Relaxed point defects in Y2SiSeO4 (Pbcm)

Each is one defect in a periodic cell, named by the atoms that it adds and removes. Nearby atoms may have rearranged, and its site needn't be the most stable one. Unless it was free, the lattice is the bulk crystal's, which may come from another functional.

One interstitial Se atom (O64Se17Si16Y32, charge -2), relaxed in r2SCAN:
129
Lattice="0 6.9429 -10.7948 0 6.9429 10.7948 12.02 6.9429 0" pbc="T T T"
Y 0.96 7.106 -8.106
Se 2.436 9.561 -8.105
Y 5.249 10.645 -8.107
Se 9.36 13.026 -8.111
O 5.769 8.867 -6.701
O 6.304 12.28 -6.709
O 11.715 15.679 -6.679
O 0.11 5.512 -6.634
O 1.71 7.43 -5.744
O 4.361 10.899 -5.712
O 10.325 10.926 -5.705
O 7.691 14.398 -5.712
Y 3.699 8.643 -5.544
Y 2.312 5.239 -5.394
Si 0.71 8.673 -5.402
Si 6.73 8.724 -5.398
Si 5.316 12.177 -5.408
Y 8.327 12.18 -5.433
Y 9.693 15.636 -5.403
Si 11.252 12.207 -5.323
O 1.679 9.934 -5.061
O 7.704 9.977 -5.051
O 4.381 6.481 -5.027
O 10.26 13.434 -4.943
O 0.291 5.149 -4.077
O 5.714 8.63 -4.12
O 6.325 12.116 -4.115
O 11.734 15.536 -4.097
Se 8.578 7.873 -2.761
Y 0.816 3.277 -2.704
Se 3.467 4.368 -2.736
Y 5.224 6.771 -2.735
Se 2.563 7.842 -2.719
Y 0.815 10.222 -2.715
Y 6.827 10.247 -2.729
Se 3.464 11.311 -2.688
Se 9.472 11.335 -2.683
Y 5.223 13.717 -2.686
Y 11.224 13.719 -2.662
Se 8.58 14.817 -2.66
O 0.324 5.129 -1.311
O 6.323 5.17 -1.308
O 5.728 8.639 -1.336
O 11.733 8.596 -1.322
O 0.293 12.09 -1.343
O 6.342 12.077 -1.329
O 5.717 15.58 -1.303
O 11.717 15.598 -1.287
O 10.264 6.491 -0.477
O 1.682 2.989 -0.36
O 7.727 9.963 -0.397
O 4.391 13.423 -0.413
O 7.711 16.923 -0.374
O 4.341 6.492 -0.336
O 1.696 9.951 -0.312
O 10.4 13.432 -0.339
Y 3.704 8.718 -0.082
Si 11.255 19.148 -0.097
Si 0.711 1.73 -0.018
Y 2.353 5.202 -0.023
Si 5.315 5.231 -0.014
Y 8.328 5.239 0.008
Si 0.708 8.7 0.009
Si 6.736 8.727 -0.04
Y 9.694 8.692 -0.016
Y 2.317 12.181 -0.013
Si 5.355 12.17 -0.02
Y 8.38 12.168 -0.007
Si 11.351 12.15 -0.01
Si 6.734 15.673 -0.027
Y 9.697 15.651 0.045
Y 3.703 15.578 0.134
O 4.357 3.957 0.292
O 1.642 7.407 0.304
O 7.691 7.455 0.292
O 10.369 10.9 0.315
O 1.707 14.371 0.32
O 7.69 14.404 0.334
O 10.325 17.869 0.282
O 4.335 10.954 0.355
O 6.393 12.219 1.243
O 0.116 12.449 1.214
O 0.327 5.264 1.282
O 6.304 5.335 1.286
O 11.715 8.738 1.259
O 5.771 8.848 1.252
O 5.778 15.823 1.278
O 11.748 15.755 1.314
Se 3.294 5.666 2.689
Y 0.745 7.111 2.688
Y 6.776 7.25 2.685
Se 3.156 8.641 2.684
Se 8.635 9.55 2.688
Y 11.3 10.57 2.688
Y 5.011 10.753 2.684
Se 2.117 11.34 2.693
Se 9.533 13.028 2.686
Se 4.01 13.673 2.664
Y 6.816 14.13 2.682
Se 8.605 16.503 2.69
Y 11.255 17.71 2.689
O 0.328 5.266 4.094
O 5.769 8.845 4.118
O 6.385 12.222 4.121
O 11.747 15.755 4.063
O 4.333 10.954 5.016
O 7.691 14.401 5.039
O 1.642 7.409 5.068
O 10.37 10.9 5.056
Y 9.696 15.649 5.332
Y 2.353 5.205 5.4
Si 0.706 8.699 5.368
Si 6.734 8.725 5.411
Si 5.35 12.173 5.387
Y 8.378 12.166 5.372
Si 11.349 12.151 5.384
Y 3.703 8.719 5.453
O 4.341 6.493 5.71
O 1.692 9.951 5.693
O 10.397 13.431 5.71
O 7.722 9.964 5.769
O 0.323 5.131 6.685
O 5.727 8.639 6.707
O 6.338 12.084 6.696
O 11.715 15.594 6.663
Y 11.225 13.718 8.038
Se 2.563 7.843 8.09
Y 6.826 10.249 8.097
Se 9.469 11.337 8.052

One interstitial Se atom (O64Se17Si16Y32, charge -1, atomic moments summing to 0.7 μB), relaxed in r2SCAN:
129
Lattice="0 6.9429 -10.7948 0 6.9429 10.7948 12.02 6.9429 0" pbc="T T T"
Y 0.933 7.164 -8.108
Se 2.48 9.649 -8.108
Y 5.274 10.657 -8.108
Se 9.391 13.04 -8.109
O 0.167 5.501 -6.663
O 5.755 8.859 -6.708
O 6.31 12.284 -6.706
O 11.722 15.697 -6.691
O 1.707 7.45 -5.759
O 4.36 10.916 -5.721
O 10.35 10.935 -5.732
O 7.693 14.396 -5.72
Y 3.695 8.659 -5.53
Y 2.33 5.24 -5.428
Si 0.709 8.69 -5.402
Si 6.724 8.724 -5.405
Si 5.321 12.185 -5.402
Y 8.343 12.183 -5.422
Si 11.283 12.214 -5.354
Y 9.687 15.641 -5.397
O 1.681 9.946 -5.055
O 7.701 9.977 -5.058
O 4.386 6.478 -5.037
O 10.288 13.439 -4.972
O 0.31 5.159 -4.099
O 5.709 8.635 -4.125
O 6.331 12.115 -4.111
O 11.728 15.548 -4.104
Se 3.474 4.354 -2.755
Se 8.569 7.86 -2.755
Y 0.805 3.286 -2.715
Y 5.237 6.764 -2.749
Se 2.559 7.831 -2.734
Y 0.803 10.229 -2.706
Y 6.83 10.244 -2.727
Se 3.472 11.295 -2.666
Se 9.48 11.327 -2.696
Y 5.238 13.708 -2.673
Y 11.227 13.717 -2.677
Se 8.569 14.802 -2.666
O 0.324 5.131 -1.319
O 6.331 5.172 -1.312
O 5.726 8.635 -1.337
O 11.729 8.607 -1.318
O 0.311 12.1 -1.322
O 6.343 12.077 -1.315
O 5.71 15.58 -1.298
O 11.709 15.596 -1.295
O 10.289 6.496 -0.45
O 1.683 3.003 -0.367
O 4.342 6.497 -0.353
O 7.712 9.961 -0.387
O 4.389 13.42 -0.391
O 7.703 16.921 -0.365
O 1.688 9.944 -0.318
O 10.396 13.431 -0.344
Y 3.693 8.729 -0.157
Si 11.284 19.157 -0.067
Si 0.71 1.748 -0.02
Y 2.354 5.213 -0.037
Si 5.321 5.241 -0.021
Y 8.343 5.24 0
Si 0.698 8.691 0.001
Si 6.727 8.717 -0.034
Y 9.688 8.698 -0.024
Si 11.347 12.149 -0.02
Y 2.331 12.182 0.011
Si 5.353 12.166 -0.008
Y 8.379 12.173 -0.014
Si 6.726 15.669 -0.019
Y 9.691 15.656 0.023
Y 3.697 15.599 0.111
O 4.359 3.973 0.299
O 1.639 7.403 0.284
O 7.693 7.454 0.299
O 10.363 10.902 0.314
O 1.706 14.392 0.336
O 7.683 14.402 0.34
O 10.349 17.878 0.31
O 4.345 10.94 0.37
O 0.168 12.442 1.242
O 0.324 5.259 1.275
O 6.31 5.34 1.284
O 5.749 8.819 1.257
O 11.723 8.755 1.269
O 6.384 12.217 1.263
O 11.736 15.738 1.306
O 5.757 15.805 1.285
Se 3.345 5.824 2.687
Y 0.659 7.086 2.687
Y 6.807 7.231 2.686
Se 3.067 8.631 2.687
Se 8.608 9.566 2.689
Y 11.274 10.586 2.687
Y 5.092 10.702 2.685
Se 2.148 11.115 2.69
Se 9.535 13.044 2.684
Se 3.908 13.615 2.679
Y 6.793 14.125 2.685
Se 8.587 16.511 2.687
Y 11.239 17.689 2.687
O 0.324 5.26 4.099
O 5.748 8.817 4.115
O 6.382 12.219 4.107
O 11.735 15.738 4.068
O 4.345 10.94 5.001
O 7.683 14.401 5.033
O 1.639 7.404 5.089
O 10.364 10.902 5.058
Y 9.69 15.656 5.35
Y 2.354 5.214 5.412
Si 0.697 8.691 5.374
Si 6.726 8.717 5.406
Si 11.347 12.149 5.394
Si 5.352 12.168 5.379
Y 8.379 12.172 5.384
Y 3.693 8.729 5.53
O 4.342 6.498 5.727
O 1.687 9.944 5.693
O 10.394 13.431 5.717
O 7.71 9.961 5.76
O 0.323 5.133 6.692
O 5.726 8.635 6.71
O 6.343 12.08 6.686
O 11.708 15.595 6.67
Se 2.563 7.835 8.109
Y 6.83 10.244 8.098
Se 9.48 11.327 8.068
Y 11.228 13.717 8.051

One interstitial Se atom (O64Se17Si16Y32, charge -3, atomic moments summing to 0.7 μB), relaxed in r2SCAN:
129
Lattice="0 6.9429 -10.7948 0 6.9429 10.7948 12.02 6.9429 0" pbc="T T T"
Y 1.178 6.967 -8.108
Se 2.496 9.49 -8.108
Y 5.232 10.646 -8.109
Se 9.332 13.007 -8.108
O 5.768 8.878 -6.706
O 6.292 12.297 -6.718
O 11.687 15.751 -6.652
O 0.104 5.486 -6.65
O 1.696 7.451 -5.708
O 4.36 10.906 -5.727
O 10.313 10.927 -5.701
O 7.699 14.403 -5.703
Y 2.292 5.232 -5.485
Y 3.691 8.64 -5.531
Si 0.7 8.696 -5.405
Si 6.724 8.733 -5.403
Si 5.308 12.185 -5.415
Y 8.324 12.189 -5.437
Y 9.701 15.651 -5.398
Si 11.251 12.206 -5.333
O 1.686 9.947 -5.057
O 7.696 9.987 -5.057
O 4.392 6.485 -5.02
O 10.268 13.443 -4.958
O 0.281 5.146 -4.083
O 5.713 8.636 -4.122
O 6.322 12.127 -4.125
O 11.736 15.556 -4.083
Se 8.581 7.885 -2.77
Y 0.844 3.285 -2.725
Se 3.496 4.358 -2.719
Y 5.213 6.768 -2.741
Se 2.566 7.837 -2.702
Y 0.844 10.228 -2.697
Y 6.81 10.257 -2.733
Se 3.496 11.3 -2.704
Se 9.449 11.357 -2.698
Y 5.212 13.712 -2.682
Y 11.229 13.726 -2.677
Se 8.581 14.83 -2.652
O 0.315 5.132 -1.321
O 6.322 5.186 -1.296
O 5.729 8.634 -1.339
O 11.736 8.614 -1.337
O 0.281 12.088 -1.338
O 6.337 12.087 -1.332
O 5.714 15.58 -1.3
O 11.712 15.595 -1.291
O 10.268 6.5 -0.464
O 1.688 3.004 -0.365
O 7.725 9.969 -0.412
O 4.393 13.428 -0.405
O 7.697 16.931 -0.365
O 4.332 6.501 -0.323
O 1.694 9.93 -0.336
O 10.4 13.446 -0.347
Y 3.707 8.727 -0.086
Si 6.743 8.729 -0.05
Si 11.251 19.148 -0.089
Si 0.701 1.753 -0.015
Y 2.346 5.209 -0.04
Si 5.308 5.242 -0.007
Y 8.324 5.247 0.016
Si 0.702 8.691 0.003
Y 9.702 8.708 -0.024
Si 5.353 12.175 -0.015
Y 8.373 12.182 -0.029
Si 11.339 12.155 -0.021
Si 6.725 15.677 -0.02
Y 9.693 15.657 0.039
Y 2.292 12.176 0.063
Y 3.693 15.583 0.108
O 4.361 3.964 0.305
O 1.632 7.4 0.312
O 7.701 7.461 0.282
O 10.334 10.924 0.287
O 1.697 14.394 0.287
O 7.687 14.411 0.333
O 10.313 17.87 0.279
O 4.349 10.947 0.354
O 11.688 8.809 1.231
O 5.788 8.852 1.247
O 6.412 12.208 1.235
O 0.104 12.429 1.228
O 0.312 5.254 1.272
O 6.291 5.355 1.296
O 5.769 15.822 1.284
O 11.746 15.753 1.309
Se 3.209 5.601 2.686
Y 0.735 7.1 2.687
Y 6.784 7.261 2.687
Se 3.243 8.549 2.685
Se 8.63 9.553 2.688
Y 11.293 10.555 2.687
Y 5.039 10.729 2.685
Se 2.14 11.23 2.686
Se 9.539 13.031 2.686
Se 4.057 13.59 2.684
Y 6.819 14.122 2.686
Se 8.608 16.495 2.688
Y 11.262 17.71 2.687
O 0.311 5.255 4.101
O 5.787 8.851 4.126
O 6.411 12.207 4.136
O 11.745 15.753 4.064
O 4.348 10.947 5.017
O 7.686 14.41 5.04
O 1.632 7.401 5.06
O 10.334 10.924 5.086
Y 9.693 15.657 5.335
Y 2.346 5.209 5.414
Si 0.701 8.691 5.37
Si 6.742 8.729 5.424
Si 5.352 12.175 5.386
Y 8.373 12.182 5.4
Si 11.338 12.156 5.394
Y 3.706 8.727 5.456
O 4.333 6.501 5.696
O 1.692 9.931 5.709
O 10.399 13.446 5.72
O 7.724 9.969 5.786
O 0.315 5.133 6.694
O 5.728 8.635 6.713
O 6.337 12.088 6.704
O 11.711 15.594 6.664
Se 2.563 7.834 8.074
Y 6.811 10.258 8.106
Se 9.448 11.359 8.073
Y 11.23 13.725 8.05

One interstitial Y atom (O64Se16Si16Y33, charge +3), loosely relaxed in r2SCAN:
129
Lattice="0 6.9429 -10.7948 0 6.9429 10.7948 12.02 6.9429 0" pbc="T T T"
Y 0.564 7.096 -8.097
Se 2.761 9.147 -8.097
Y 5.308 10.63 -8.097
Se 9.517 13.105 -8.097
O 0.235 5.28 -6.658
O 5.722 8.635 -6.734
O 6.353 12.266 -6.712
O 11.676 15.749 -6.703
O 1.605 7.428 -5.727
O 4.415 10.868 -5.747
O 10.292 10.922 -5.704
O 7.699 14.417 -5.717
O 4.233 6.553 -5.467
Si 6.704 8.635 -5.414
Si 0.656 8.698 -5.408
Si 5.342 12.164 -5.429
Y 8.349 12.191 -5.388
Si 11.285 12.159 -5.357
Y 9.653 15.673 -5.364
Y 2.279 5.263 -5.284
Y 3.624 8.806 -5.129
O 7.603 9.942 -5.062
O 1.647 9.956 -5.076
O 10.344 13.438 -5.01
O 0.277 5.116 -4.067
O 5.701 8.515 -4.114
O 6.337 12.103 -4.116
O 11.689 15.587 -4.097
Y 5.292 13.697 -2.8
Y 0.779 3.266 -2.69
Se 3.536 4.274 -2.69
Se 2.545 7.711 -2.701
Se 8.523 7.801 -2.717
Y 0.779 10.209 -2.709
Y 6.746 10.218 -2.722
Se 3.536 11.217 -2.709
Se 9.434 11.262 -2.723
Y 11.236 13.702 -2.694
Se 8.522 14.744 -2.681
Y 5.291 6.753 -2.6
O 0.322 5.123 -1.328
O 6.337 5.161 -1.284
O 5.688 8.62 -1.303
O 11.689 8.645 -1.301
O 0.277 12.059 -1.332
O 5.702 15.458 -1.283
O 11.721 15.591 -1.312
O 6.252 12.24 -1.229
O 10.344 6.496 -0.388
O 7.626 10.005 -0.376
O 10.4 13.43 -0.389
O 1.648 3.013 -0.322
O 4.36 6.473 -0.308
O 1.686 9.95 -0.332
Y 3.624 15.749 -0.271
O 7.603 16.886 -0.336
Y 8.393 12.22 -0.195
Y 2.279 12.207 -0.113
Y 9.692 15.701 -0.094
Si 0.656 1.755 0.01
Si 5.342 5.221 0.029
Y 8.349 5.25 -0.011
Y 2.346 5.261 -0.036
Si 0.689 8.704 0.008
Y 3.669 8.719 -0.01
Si 6.699 8.715 -0.012
Y 9.653 8.731 -0.036
Si 11.351 12.15 -0.021
Si 6.705 15.579 0.016
Si 11.285 19.102 -0.041
Si 5.291 12.243 0.097
O 4.233 13.497 0.075
O 4.416 3.924 0.348
O 1.637 7.421 0.32
O 7.7 7.475 0.318
O 10.318 10.935 0.306
O 1.603 14.37 0.329
O 10.29 17.865 0.305
O 4.407 10.911 0.362
O 7.784 14.395 0.359
O 0.344 5.226 1.265
O 6.353 5.323 1.312
O 5.716 8.737 1.291
O 11.676 8.807 1.304
O 0.235 12.221 1.26
O 5.724 15.579 1.337
O 11.703 15.753 1.291
O 6.234 12.437 1.427
Se 3.311 5.717 2.698
Y 0.766 7.099 2.698
Y 6.861 7.186 2.698
Se 2.787 9.108 2.698
Se 8.5 9.667 2.699
Y 5.322 10.517 2.698
Y 11.193 10.623 2.698
Se 2.785 12.187 2.7
Se 9.816 13.095 2.698
Y 4.547 14.069 2.697
Y 7.48 14.113 2.698
Se 8.555 16.649 2.699
Y 11.213 17.576 2.698
O 6.231 12.438 3.969
O 0.344 5.227 4.131
O 5.716 8.737 4.105
O 11.703 15.752 4.105
O 4.407 10.91 5.034
O 7.783 14.394 5.038
O 1.637 7.421 5.076
O 10.319 10.934 5.09
Si 5.291 12.242 5.3
Y 2.346 5.261 5.433
Si 0.689 8.704 5.389
Y 3.669 8.719 5.405
Si 6.699 8.714 5.409
Si 11.352 12.149 5.418
Y 9.692 15.701 5.489
Y 8.394 12.219 5.591
O 4.361 6.473 5.704
O 1.685 9.95 5.729
O 7.626 10.004 5.772
O 10.401 13.429 5.785
O 6.254 12.238 6.625
O 0.322 5.124 6.725
O 5.688 8.62 6.699
O 11.721 15.59 6.708
Se 2.546 7.71 8.097
Y 6.747 10.218 8.118
Se 9.435 11.263 8.12
Y 11.236 13.702 8.09

One interstitial Y atom (O64Se16Si16Y33, charge +2, atomic moments summing to 0.9 μB), loosely relaxed in r2SCAN:
129
Lattice="0 6.9429 -10.7948 0 6.9429 10.7948 12.02 6.9429 0" pbc="T T T"
Y 0.609 7.095 -8.097
Se 2.772 9.141 -8.097
Y 5.28 10.627 -8.097
Se 9.533 13.128 -8.098
O 0.233 5.285 -6.653
O 5.729 8.695 -6.709
O 6.342 12.266 -6.709
O 11.688 15.734 -6.7
O 1.623 7.424 -5.724
O 4.396 10.884 -5.732
O 10.297 10.919 -5.687
O 7.696 14.407 -5.723
O 4.261 6.542 -5.449
Si 0.667 8.69 -5.406
Si 6.707 8.659 -5.394
Si 5.335 12.172 -5.424
Y 8.349 12.181 -5.393
Si 11.286 12.16 -5.35
Y 9.659 15.66 -5.374
Y 2.289 5.258 -5.296
Y 3.636 8.803 -5.159
O 1.651 9.954 -5.076
O 7.617 9.957 -5.038
O 10.34 13.436 -5.007
O 0.281 5.121 -4.063
O 5.702 8.535 -4.099
O 6.333 12.114 -4.114
O 11.697 15.578 -4.098
Y 5.292 13.704 -2.786
Y 0.776 3.269 -2.687
Se 3.518 4.299 -2.694
Se 2.555 7.732 -2.706
Se 8.538 7.849 -2.694
Y 0.777 10.212 -2.712
Y 6.765 10.245 -2.697
Se 3.518 11.24 -2.703
Se 9.421 11.312 -2.692
Y 11.217 13.7 -2.689
Se 8.538 14.791 -2.705
Y 5.292 6.762 -2.613
O 0.313 5.127 -1.326
O 6.332 5.171 -1.285
O 5.692 8.62 -1.3
O 11.697 8.636 -1.301
O 0.28 12.064 -1.336
O 5.702 15.478 -1.299
O 11.715 15.587 -1.312
O 6.263 12.219 -1.241
O 10.34 6.493 -0.392
O 7.629 9.993 -0.357
O 10.385 13.426 -0.368
O 7.618 16.9 -0.361
O 1.651 3.011 -0.322
O 4.354 6.481 -0.309
O 1.678 9.95 -0.33
Y 3.635 15.746 -0.241
Y 2.288 12.202 -0.102
Y 9.689 15.695 -0.091
Si 0.667 1.748 0.008
Si 5.335 5.229 0.026
Y 8.348 5.239 -0.005
Y 2.34 5.258 -0.036
Si 0.684 8.701 0.006
Y 3.664 8.713 -0.012
Si 6.698 8.705 -0.007
Y 9.659 8.717 -0.025
Si 11.341 12.147 -0.02
Y 8.371 12.183 -0.048
Si 6.707 15.602 -0.005
Si 11.286 19.103 -0.049
Si 5.299 12.214 0.084
O 4.261 13.485 0.053
O 4.396 3.941 0.333
O 1.627 7.415 0.312
O 7.697 7.464 0.325
O 4.388 10.898 0.344
O 10.329 10.915 0.309
O 1.622 14.368 0.327
O 7.778 14.412 0.338
O 10.297 17.863 0.289
O 0.338 5.226 1.265
O 6.342 5.323 1.311
O 5.714 8.731 1.294
O 11.687 8.792 1.301
O 0.233 12.227 1.254
O 5.729 15.639 1.311
O 11.699 15.75 1.29
O 6.272 12.352 1.393
Se 3.294 5.707 2.698
Y 0.738 7.09 2.698
Y 6.86 7.178 2.698
Se 2.785 9.054 2.698
Se 8.501 9.655 2.699
Y 5.303 10.521 2.698
Y 11.208 10.615 2.698
Se 2.782 12.158 2.698
Se 9.757 13.025 2.698
Y 4.591 14.037 2.697
Y 7.444 14.237 2.699
Se 8.569 16.711 2.699
Y 11.225 17.584 2.698
O 6.271 12.354 4.002
O 0.339 5.226 4.131
O 5.714 8.731 4.102
O 11.699 15.749 4.107
O 1.628 7.415 5.085
O 4.388 10.898 5.052
O 10.33 10.915 5.087
O 7.778 14.412 5.059
Si 5.299 12.214 5.312
Y 2.34 5.257 5.433
Si 0.684 8.701 5.391
Y 3.664 8.713 5.407
Si 6.698 8.704 5.404
Si 11.342 12.147 5.416
Y 8.371 12.183 5.445
Y 9.69 15.695 5.487
O 4.354 6.481 5.706
O 1.677 9.95 5.727
O 7.629 9.993 5.753
O 10.386 13.426 5.764
O 6.263 12.219 6.637
O 0.313 5.127 6.722
O 5.692 8.62 6.697
O 11.715 15.586 6.709
Se 2.555 7.731 8.103
Y 6.765 10.245 8.094
Se 9.421 11.312 8.089
Y 11.217 13.7 8.085

One interstitial Si atom (O64Se16Si17Y32, charge +4), loosely relaxed in r2SCAN:
129
Lattice="0 6.9429 -10.7948 0 6.9429 10.7948 12.02 6.9429 0" pbc="T T T"
Y 0.668 7.047 -8.061
Se 3.128 8.782 -8.061
Y 5.446 10.521 -8.102
Se 9.518 13.115 -8.132
O 6.295 12.27 -6.752
O 0.264 5.229 -6.708
O 5.741 8.657 -6.658
O 11.667 15.703 -6.694
O 4.368 10.863 -5.796
O 1.618 7.409 -5.734
O 10.298 10.878 -5.744
O 7.693 14.355 -5.744
Y 8.312 12.112 -5.474
Si 5.286 12.161 -5.463
Y 2.328 5.215 -5.435
Si 0.672 8.694 -5.425
Si 11.293 12.118 -5.406
Y 9.667 15.592 -5.415
Si 6.708 8.639 -5.345
Y 3.677 8.712 -5.238
O 4.284 6.451 -5.054
O 1.687 9.941 -5.148
O 7.605 9.957 -5.079
O 10.337 13.373 -5.022
O 0.283 5.1 -4.116
O 6.272 12.139 -4.149
O 11.721 15.604 -4.099
O 5.704 8.534 -4.045
Y 0.783 3.258 -2.856
Se 3.513 11.197 -2.75
Y 5.138 6.66 -2.683
Se 2.461 7.701 -2.659
Se 9 8.683 -2.682
Y 0.82 10.216 -2.687
Y 6.505 10.293 -2.696
Se 9.259 11.18 -2.705
Y 5.197 13.683 -2.721
Y 11.358 13.755 -2.73
Se 8.701 14.765 -2.733
Se 3.454 4.19 -2.646
O 0.282 5.008 -1.355
O 6.282 5.145 -1.287
O 5.699 8.541 -1.342
O 0.325 12.072 -1.337
O 6.302 12.141 -1.299
O 5.731 15.5 -1.35
O 11.711 15.605 -1.306
O 11.893 8.837 -1.236
O 10.333 13.354 -0.485
O 10.434 6.551 -0.405
O 7.695 16.854 -0.422
Y 2.306 5.415 -0.293
O 4.324 6.466 -0.302
O 1.677 9.982 -0.33
O 7.598 9.965 -0.315
O 4.314 13.421 -0.325
Si 11.293 12.115 -0.057
Si 6.747 15.579 -0.062
Y 3.743 15.66 -0.111
Si 11.325 19.119 -0.056
Si 5.311 5.205 0.032
Y 8.335 5.182 0.033
Si 0.683 8.742 0.004
Y 3.673 8.727 -0.024
Si 6.692 8.655 -0.039
Y 2.337 12.199 -0.01
Si 5.31 12.18 0.012
Y 9.685 15.585 -0.026
Si 0.705 1.803 0.15
Y 8.32 12.106 0.069
O 7.721 7.42 0.228
Y 9.679 8.64 0.216
O 1.636 7.468 0.319
O 4.377 10.885 0.306
O 7.733 14.338 0.283
O 1.687 14.422 0.346
O 10.325 17.873 0.26
O 1.722 3.136 0.385
O 4.404 3.91 0.361
O 10.313 10.883 0.356
O 0.23 5.401 1.227
O 5.766 15.645 1.241
O 6.319 5.336 1.319
O 5.706 8.674 1.268
O 0.284 12.217 1.261
O 6.305 12.264 1.31
O 11.681 15.753 1.281
O 11.657 8.694 1.382
Si 1.778 3.561 2.258
Se 3.087 5.472 2.568
Y 11.17 17.596 2.642
Y 0.673 7.136 2.662
Y 6.852 7.193 2.699
Se 2.782 9.104 2.678
Se 8.445 9.636 2.725
Y 5.252 10.557 2.692
Se 3.252 12.618 2.688
Se 9.483 13.161 2.718
Y 6.792 14.079 2.685
Se 8.472 16.586 2.658
Y 11.069 10.712 2.775
O 11.711 15.742 4.027
O 0.236 5.339 4.148
O 5.711 8.722 4.11
O 6.298 12.267 4.094
O 1.65 7.415 5.023
O 4.349 10.878 5.063
O 10.308 10.915 5.128
O 7.73 14.346 5.212
Y 9.685 15.566 5.208
Si 0.701 8.695 5.314
Y 3.672 8.699 5.397
Si 6.699 8.652 5.414
Y 8.315 12.122 5.357
Si 5.29 12.16 5.381
Y 2.292 5.256 5.476
Si 11.292 12.175 5.457
O 4.268 6.458 5.594
O 1.681 9.949 5.654
O 7.657 9.917 5.794
O 10.356 13.452 5.803
O 11.739 15.582 6.626
O 0.299 5.115 6.738
O 5.69 8.548 6.702
O 6.263 12.085 6.698
Se 2.489 7.751 8.097
Y 6.77 10.238 8.08
Se 9.198 11.793 8.101
Y 11.403 13.782 8.113

O in place of one Y atom (O65Se16Si16Y31, charge -1), loosely relaxed in r2SCAN:
128
Lattice="0 6.9429 -10.7948 0 6.9429 10.7948 12.02 6.9429 0" pbc="T T T"
Y 0.317 6.978 -8.302
Y 5.341 10.577 -8.186
Se 2.732 8.473 -8.107
Se 9.526 13.015 -8.102
O 0.296 5.274 -6.693
O 5.694 8.755 -6.654
O 6.362 12.246 -6.712
O 11.702 15.676 -6.731
O 4.37 10.906 -5.761
O 10.344 10.9 -5.709
O 7.701 14.378 -5.73
O 1.758 7.462 -5.64
Si 0.718 8.688 -5.468
Si 6.708 8.683 -5.384
Si 5.341 12.173 -5.425
Si 11.331 12.153 -5.393
Y 9.681 15.66 -5.359
Y 2.343 5.285 -5.309
Y 8.36 12.169 -5.343
O 1.689 9.978 -5.231
O 4.358 6.533 -5.111
Y 3.699 8.826 -5.066
O 10.367 13.425 -5.065
O 7.679 9.943 -5.03
O 0.32 5.162 -4.103
O 6.327 12.099 -4.11
O 11.755 15.585 -4.142
O 5.754 8.594 -4.043
Se 3.513 4.314 -2.775
Se 3.52 11.127 -2.784
Y 0.715 3.259 -2.683
Y 5.264 6.719 -2.668
Se 2.551 7.752 -2.651
Se 8.62 7.82 -2.697
Y 0.78 10.175 -2.709
Y 6.841 10.226 -2.684
Se 9.506 11.306 -2.698
Y 11.254 13.716 -2.711
Se 8.614 14.781 -2.73
Y 5.132 13.723 -2.61
O 0.294 11.97 -1.354
O 5.792 15.485 -1.399
O 6.364 5.198 -1.291
O 0.304 5.278 -1.347
O 5.756 8.602 -1.292
O 11.751 8.59 -1.263
O 6.376 12.05 -1.306
O 11.727 15.555 -1.306
O 1.459 3.179 -0.639
O 1.698 9.929 -0.36
O 4.35 13.296 -0.439
O 10.415 6.425 -0.323
O 4.385 6.505 -0.33
O 7.718 9.955 -0.343
O 10.351 13.45 -0.326
O 7.602 16.892 -0.334
Y 2.361 12.28 -0.204
Y 8.388 5.239 -0.072
Y 9.805 8.734 -0.1
Y 2.433 5.059 -0.014
Si 5.386 5.272 0.038
Si 0.71 8.683 0.001
Y 3.69 8.699 -0.015
Si 6.774 8.674 -0.006
Si 5.353 12.116 -0.017
Y 8.375 12.198 -0.028
Si 11.357 12.196 -0.033
Si 6.594 15.619 -0.006
Y 9.613 15.634 -0.041
Si 11.333 18.993 -0.045
Si 0.937 1.812 0.089
O 7.787 7.449 0.323
O 10.346 10.957 0.306
O 1.257 14.106 0.312
O 7.662 14.388 0.315
O 10.275 17.794 0.26
O 4.469 4.03 0.438
O 1.683 7.43 0.38
O 4.42 10.846 0.375
O 2.463 2.259 1.126
O 0.314 5.265 1.283
O 6.422 5.382 1.313
O 5.775 8.702 1.302
O 11.785 8.926 1.311
O 0.262 11.972 1.281
O 6.337 12.249 1.298
O 11.714 15.714 1.288
O 5.792 15.682 1.401
Se 3.156 12.952 2.626
Se 3.248 5.71 2.723
Y 0.776 7.114 2.669
Y 6.906 7.161 2.707
Se 2.73 9.556 2.693
Se 8.553 9.568 2.704
Y 5.406 10.56 2.683
Y 11.148 10.667 2.675
Se 9.496 13.055 2.699
Y 6.88 14.143 2.673
Se 8.552 16.515 2.726
Y 11.18 17.496 2.704
O 0.295 5.284 4.093
O 5.72 8.739 4.102
O 6.329 12.284 4.067
O 11.698 15.718 4.073
O 1.665 7.473 4.935
O 10.346 10.896 5.045
O 4.36 10.964 4.985
O 7.699 14.38 5.078
Si 0.689 8.704 5.363
Si 6.7 8.673 5.415
Y 3.664 8.756 5.443
Si 11.333 12.144 5.397
Si 5.333 12.211 5.37
Y 8.363 12.171 5.427
Y 9.678 15.623 5.424
Y 2.347 5.332 5.51
O 4.365 6.499 5.662
O 7.658 9.946 5.74
O 1.658 9.964 5.702
O 10.369 13.407 5.735
O 11.691 15.562 6.648
O 0.31 5.088 6.69
O 5.68 8.606 6.693
O 6.334 12.123 6.669
Se 2.385 7.568 7.955
Y 6.749 10.194 8.14
Se 9.452 11.305 8.058
Y 11.354 13.729 8.139
